Relaxed structures from a DFT study of these cases:
- the reaction Hf(NH2)2* + F* + NH3(g) → Hf(NH2)3* + HF(g) at a top Hf atom (originally bonded to already come out onto the surface, 6.3 Å from its site, and has 6 F) on fluorinated monoclinic HfO2(-111), with 18.3 F per nm²
- the reaction Hf(NH2)3* + F* → Hf vacancy + HfF(NH2)3(g) at a top Hf atom (originally bonded to already come out onto the surface, 6.3 Å from its site, and has 6 F) on fluorinated monoclinic HfO2(-111), with 18.3 F per nm²
- the reaction Hf* + 4 F* → Hf vacancy + HfF4(g) at a top Hf atom (originally bonded to already come out onto the surface, 6.3 Å from its site, and has 6 F) on fluorinated monoclinic HfO2(-111), with 18.3 F per nm²
- the reaction Hf* + 4 F* + 3 NH3(g) → Hf vacancy + HfF(NH2)3(g) + 3 HF(g) at a top Hf atom (originally bonded to already come out onto the surface, 6.3 Å from its site, and has 6 F) on fluorinated monoclinic HfO2(-111), with 18.3 F per nm²
- a top Hf atom (originally bonded to already come out onto the surface, 6.3 Å from its site, and has 6 F) carrying 2 NH2 (the surface has 2 F fewer) on fluorinated monoclinic HfO2(-111), with 18.3 F per nm²
- a top Hf atom (originally bonded to already come out onto the surface, 6.3 Å from its site, and has 6 F) carrying 3 NH2 (the surface has 3 F fewer) on fluorinated monoclinic HfO2(-111), with 18.3 F per nm²

They can include metastable forms and reference structures, such as a clean host or a free molecule. Learned potentials proposed many of the starting structures, and made any amorphous part.

A slab (45 F, 6 H, 36 Hf, 3 N and 48 O atoms), relaxed in r2SCAN+rVV10 with the first 48 atoms held:
138
Lattice="11.8704 0 0 -4.9449 11.0328 0 0 0 30" pbc="T T F"
F 9.338 1.95 6.002
F 3.736 5.632 6
F -1.868 9.308 6
F 6.496 1.331 6.55
F 0.893 5.012 6.549
F 7.156 8.689 6.55
F 2.478 2.904 6.79
F 8.741 6.584 6.793
F 3.136 10.257 6.793
F -0.059 2.375 6.91
F 6.208 6.051 6.912
F 0.603 9.726 6.913
F 7.902 3.656 7.112
F 2.297 7.333 7.113
F -3.308 11.009 7.113
F 10.588 0.273 7.436
F 4.982 3.952 7.436
F -0.624 7.63 7.437
O 4.238 0.622 7.831
Hf 9.644 2.478 7.787
O -1.368 4.301 7.831
Hf 4.039 6.155 7.787
O 4.898 7.978 7.832
Hf -1.566 9.832 7.787
Hf 6.326 0.195 8.047
Hf 0.721 3.875 8.045
Hf 6.986 7.552 8.046
Hf 3.796 2.488 8.232
Hf -1.809 6.166 8.234
Hf 4.457 9.844 8.233
F 8.348 0.873 8.5
F 2.743 4.551 8.499
F -2.862 8.229 8.502
Hf 0.484 0.349 8.714
Hf 6.749 4.027 8.713
Hf 1.143 7.705 8.713
F 1.806 2.053 8.871
O 5.873 2.157 8.941
F 8.072 5.729 8.873
O 0.267 5.835 8.941
F 2.467 9.407 8.875
O 6.533 9.512 8.942
O -0.677 2.062 9.205
O 5.588 5.74 9.205
O -0.017 9.419 9.206
O 8.494 3.226 9.455
O 2.889 6.904 9.455
O -2.716 10.583 9.456
O 3.792 2.903 10.184
O -1.799 6.574 10.181
O 4.483 10.298 10.162
O 6.595 0.197 10.482
O 1.005 3.868 10.518
O 7.27 7.558 10.49
O 0.212 0.259 10.804
O 6.482 3.948 10.815
O 0.876 7.614 10.825
Hf 5.473 1.995 11.11
Hf -0.104 5.661 11.133
Hf 6.158 9.317 11.086
Hf -0.27 2.309 11.246
O 4.856 7.778 11.218
O 4.199 0.417 11.274
O -1.375 4.082 11.315
Hf 5.971 5.997 11.298
Hf 0.369 9.678 11.298
Hf 8.54 3.505 11.521
O 4.023 5.356 11.536
Hf 2.926 7.135 11.494
O -1.58 9.043 11.547
Hf -2.678 10.833 11.497
O 9.665 1.694 11.606
Hf 8.365 0.121 11.7
Hf -2.842 7.462 11.747
Hf 2.78 3.772 11.806
O 1.748 1.824 12.042
O 8.018 5.547 12.011
O 2.435 9.227 11.987
O 7.239 1.909 12.274
O -3.986 9.276 12.332
O 1.641 5.581 12.352
O 5.108 10.175 12.63
O 4.483 2.851 12.686
O -1.173 6.539 12.66
O 5.966 6.323 13.341
F -0.196 2.537 13.362
O 0.444 9.988 13.36
O 8.714 3.669 13.606
O 3.267 7.379 13.558
O -2.328 10.941 13.625
O 8.049 0.031 13.89
O 2.363 3.617 13.931
O -3.254 7.344 13.903
Hf 7.652 5.391 14.109
F 0.784 7.459 14.142
Hf 2.163 9.11 14.06
Hf 1.504 1.651 14.19
O 0.187 0.076 14.434
Hf 7.696 2.109 14.438
F -0.045 5.098 14.48
F 6.199 8.727 14.526
Hf -3.529 9.339 14.53
F 5.692 1.305 14.611
O 6.46 3.768 14.561
Hf 5.156 10.721 14.587
Hf 1.957 5.607 14.658
Hf -1.258 6.842 14.707
F 9.785 1.645 14.82
Hf 4.518 3.366 14.77
O 4.017 5.265 14.947
Hf 4.824 7.071 15.029
O -1.547 8.846 15.007
F 3.374 1.656 15.144
Hf -0.629 10.666 15.09
F 3.924 9.147 15.222
F 9.261 5.501 15.474
F 6.65 6.198 15.722
F 1.177 9.68 15.718
F 2.647 7.179 15.846
F -2.712 10.86 16.001
N 0.816 2.077 16.23
F 7.744 1.844 16.327
H -0.082 2.564 16.257
F 1.749 4.72 16.335
F -0.321 6.808 16.385
F 4.705 3.134 16.648
N 7.729 9.013 16.598
H 1.431 2.737 16.716
H 6.995 8.343 16.812
N 5.421 10.654 16.787
F 4.561 0.093 16.906
F 5.071 7.671 16.861
H 5.162 9.732 17.142
H 9.732 0.28 17.246
H -3.349 8.768 17.191
Hf 0.547 0.176 17.384
F -0.391 1.233 18.661
F -3.199 10.61 18.719

A slab (45 F, 6 H, 36 Hf, 3 N and 48 O atoms), relaxed in r2SCAN+rVV10 with the first 48 atoms held:
138
Lattice="11.8704 0 0 -4.9449 11.0328 0 0 0 30" pbc="T T F"
F 9.338 1.95 6.002
F 3.736 5.632 6
F -1.868 9.308 6
F 6.496 1.331 6.55
F 0.893 5.012 6.549
F 7.156 8.689 6.55
F 2.478 2.904 6.79
F 8.741 6.584 6.793
F 3.136 10.257 6.793
F -0.059 2.375 6.91
F 6.208 6.051 6.912
F 0.603 9.726 6.913
F 7.902 3.656 7.112
F 2.297 7.333 7.113
F -3.308 11.009 7.113
F 10.588 0.273 7.436
F 4.982 3.952 7.436
F -0.624 7.63 7.437
O 4.238 0.622 7.831
Hf 9.644 2.478 7.787
O -1.368 4.301 7.831
Hf 4.039 6.155 7.787
O 4.898 7.978 7.832
Hf -1.566 9.832 7.787
Hf 6.326 0.195 8.047
Hf 0.721 3.875 8.045
Hf 6.986 7.552 8.046
Hf 3.796 2.488 8.232
Hf -1.809 6.166 8.234
Hf 4.457 9.844 8.233
F 8.348 0.873 8.5
F 2.743 4.551 8.499
F -2.862 8.229 8.502
Hf 0.484 0.349 8.714
Hf 6.749 4.027 8.713
Hf 1.143 7.705 8.713
F 1.806 2.053 8.871
O 5.873 2.157 8.941
F 8.072 5.729 8.873
O 0.267 5.835 8.941
F 2.467 9.407 8.875
O 6.533 9.512 8.942
O -0.677 2.062 9.205
O 5.588 5.74 9.205
O -0.017 9.419 9.206
O 8.494 3.226 9.455
O 2.889 6.904 9.455
O -2.716 10.583 9.456
O 3.787 2.907 10.188
O -1.796 6.568 10.176
O 4.482 10.302 10.161
O 6.588 0.207 10.477
O 1.005 3.859 10.517
O 7.272 7.557 10.478
O 0.214 0.259 10.803
O 6.482 3.946 10.814
O 0.872 7.61 10.822
Hf 5.463 2 11.111
Hf -0.08 5.649 11.115
Hf 6.15 9.318 11.085
Hf -0.272 2.304 11.248
O 4.864 7.774 11.199
O 4.194 0.418 11.278
O -1.369 4.081 11.33
Hf 5.968 5.992 11.292
Hf 0.369 9.68 11.297
Hf 8.541 3.504 11.52
O 4.029 5.354 11.535
Hf 2.925 7.133 11.503
O -1.583 9.037 11.547
Hf -2.678 10.829 11.496
O 9.657 1.696 11.593
Hf 8.357 0.126 11.697
Hf -2.86 7.464 11.718
Hf 2.774 3.783 11.828
O 8.019 5.544 12.01
O 2.422 9.24 11.964
O 1.753 1.817 12.051
O 7.234 1.914 12.276
O 1.657 5.58 12.338
O -3.992 9.271 12.329
O -1.182 6.538 12.631
O 5.111 10.186 12.632
O 4.467 2.855 12.699
O 5.969 6.301 13.342
F -0.224 2.449 13.366
O 0.449 10.003 13.359
O 3.361 7.477 13.519
O 8.71 3.667 13.619
O -2.323 10.906 13.636
O 8.049 0.033 13.886
O -3.239 7.333 13.877
O 2.316 3.602 13.963
F 0.819 7.454 13.973
Hf 2.184 9.112 14.049
Hf 7.656 5.388 14.114
Hf 1.505 1.625 14.191
F -0.083 4.976 14.312
Hf 7.683 2.108 14.445
O 0.202 0.037 14.465
F 6.197 8.712 14.52
Hf -3.518 9.308 14.531
F 5.689 1.3 14.618
O 6.442 3.771 14.559
Hf -1.21 6.822 14.605
Hf 5.16 10.71 14.595
Hf 4.492 3.377 14.775
Hf 1.832 5.557 14.816
F 9.773 1.628 14.854
O 3.941 5.272 14.933
Hf 4.806 7.056 14.994
O -1.509 8.784 15.033
F 3.375 1.638 15.145
Hf -0.616 10.644 15.089
F 3.912 9.173 15.262
F 9.324 5.54 15.468
F 6.659 6.19 15.718
F 1.159 9.61 15.713
F 2.621 7.2 15.8
F -2.67 10.794 16.023
F 0.111 6.569 16.089
N 0.826 2.012 16.245
F 7.723 1.874 16.337
H -0.081 2.481 16.288
F 1.785 4.582 16.442
N 7.734 8.958 16.589
H 1.436 2.668 16.739
F 4.676 3.157 16.654
F 5.042 7.636 16.839
H 6.99 8.294 16.788
N 5.446 10.626 16.804
F 4.613 0.104 16.894
H 5.171 9.703 17.142
H -3.353 8.698 17.187
H 9.766 0.252 17.272
Hf 0.575 0.111 17.393
F -0.332 1.172 18.691
F -3.174 10.512 18.721

A slab (45 F, 6 H, 36 Hf, 3 N and 48 O atoms), relaxed in r2SCAN+rVV10 with the first 48 atoms held:
138
Lattice="11.8704 0 0 -4.9449 11.0328 0 0 0 30" pbc="T T F"
F 9.338 1.95 6.002
F 3.736 5.632 6
F -1.868 9.308 6
F 6.496 1.331 6.55
F 0.893 5.012 6.549
F 7.156 8.689 6.55
F 2.478 2.904 6.79
F 8.741 6.584 6.793
F 3.136 10.257 6.793
F -0.059 2.375 6.91
F 6.208 6.051 6.912
F 0.603 9.726 6.913
F 7.902 3.656 7.112
F 2.297 7.333 7.113
F -3.308 11.009 7.113
F 10.588 0.273 7.436
F 4.982 3.952 7.436
F -0.624 7.63 7.437
O 4.238 0.622 7.831
Hf 9.644 2.478 7.787
O -1.368 4.301 7.831
Hf 4.039 6.155 7.787
O 4.898 7.978 7.832
Hf -1.566 9.832 7.787
Hf 6.326 0.195 8.047
Hf 0.721 3.875 8.045
Hf 6.986 7.552 8.046
Hf 3.796 2.488 8.232
Hf -1.809 6.166 8.234
Hf 4.457 9.844 8.233
F 8.348 0.873 8.5
F 2.743 4.551 8.499
F -2.862 8.229 8.502
Hf 0.484 0.349 8.714
Hf 6.749 4.027 8.713
Hf 1.143 7.705 8.713
F 1.806 2.053 8.871
O 5.873 2.157 8.941
F 8.072 5.729 8.873
O 0.267 5.835 8.941
F 2.467 9.407 8.875
O 6.533 9.512 8.942
O -0.677 2.062 9.205
O 5.588 5.74 9.205
O -0.017 9.419 9.206
O 8.494 3.226 9.455
O 2.889 6.904 9.455
O -2.716 10.583 9.456
O 3.792 2.903 10.184
O -1.799 6.574 10.181
O 4.483 10.298 10.162
O 6.595 0.197 10.482
O 1.005 3.868 10.518
O 7.27 7.558 10.49
O 0.212 0.259 10.804
O 6.482 3.948 10.815
O 0.876 7.614 10.825
Hf 5.473 1.995 11.109
Hf -0.104 5.661 11.132
Hf 6.158 9.318 11.086
Hf -0.27 2.309 11.246
O 4.856 7.778 11.219
O 4.199 0.417 11.274
O -1.374 4.082 11.315
Hf 5.971 5.997 11.298
Hf 0.369 9.678 11.298
Hf 8.541 3.505 11.521
O 4.023 5.356 11.536
Hf 2.926 7.135 11.494
O -1.58 9.043 11.547
Hf -2.678 10.833 11.497
O 9.665 1.694 11.605
Hf 8.365 0.121 11.701
Hf -2.842 7.462 11.746
Hf 2.78 3.772 11.806
O 1.748 1.824 12.042
O 8.018 5.547 12.012
O 2.435 9.226 11.987
O 7.239 1.909 12.274
O -3.986 9.276 12.332
O 1.641 5.581 12.352
O 5.108 10.175 12.63
O 4.483 2.851 12.686
O -1.174 6.539 12.659
O 5.965 6.322 13.341
F -0.196 2.536 13.362
O 0.444 9.987 13.36
O 8.713 3.669 13.606
O 3.268 7.379 13.558
O -2.328 10.94 13.626
O 8.049 0.031 13.89
O 2.364 3.618 13.931
O -3.254 7.344 13.902
Hf 7.652 5.391 14.109
F 0.783 7.459 14.138
Hf 2.163 9.109 14.061
Hf 1.504 1.652 14.19
O 0.187 0.077 14.436
Hf 7.696 2.109 14.438
F -0.045 5.096 14.477
F 6.2 8.727 14.525
Hf -3.529 9.339 14.53
F 5.691 1.305 14.611
O 6.459 3.768 14.56
Hf 5.156 10.721 14.587
Hf 1.956 5.607 14.659
Hf -1.257 6.843 14.706
F 9.785 1.645 14.82
Hf 4.517 3.366 14.77
O 4.016 5.266 14.951
Hf 4.824 7.071 15.028
O -1.546 8.846 15.007
F 3.374 1.656 15.144
Hf -0.629 10.667 15.09
F 3.925 9.147 15.221
F 9.263 5.502 15.473
F 6.651 6.198 15.721
F 1.177 9.68 15.718
F 2.644 7.182 15.845
F -2.712 10.861 16.002
N 0.814 2.079 16.228
F 7.743 1.844 16.327
H -0.086 2.563 16.251
F 1.748 4.72 16.336
F -0.316 6.807 16.381
F 4.709 3.13 16.647
N 7.729 9.013 16.597
H 1.425 2.741 16.714
H 6.996 8.341 16.812
N 5.42 10.654 16.787
F 4.561 0.093 16.906
F 5.071 7.671 16.859
H 5.161 9.732 17.141
H 9.731 0.279 17.247
H -3.349 8.77 17.191
Hf 0.546 0.177 17.382
F -0.391 1.237 18.657
F -3.203 10.61 18.718

A molecule (1 F, 6 H, 1 Hf and 3 N atoms), relaxed in r2SCAN+rVV10:
11
pbc="F F F"
Hf 0.269 -0.413 -0.175
F 1.257 -1.923 -0.816
N -1.705 -0.823 -0.06
H -2.103 -1.691 0.272
H -2.455 -0.245 -0.412
N 0.887 0.14 1.668
H 1.85 0.174 1.974
H 0.295 0.333 2.463
N 0.492 1.18 -1.395
H 0.496 1.145 -2.406
H 0.716 2.123 -1.111
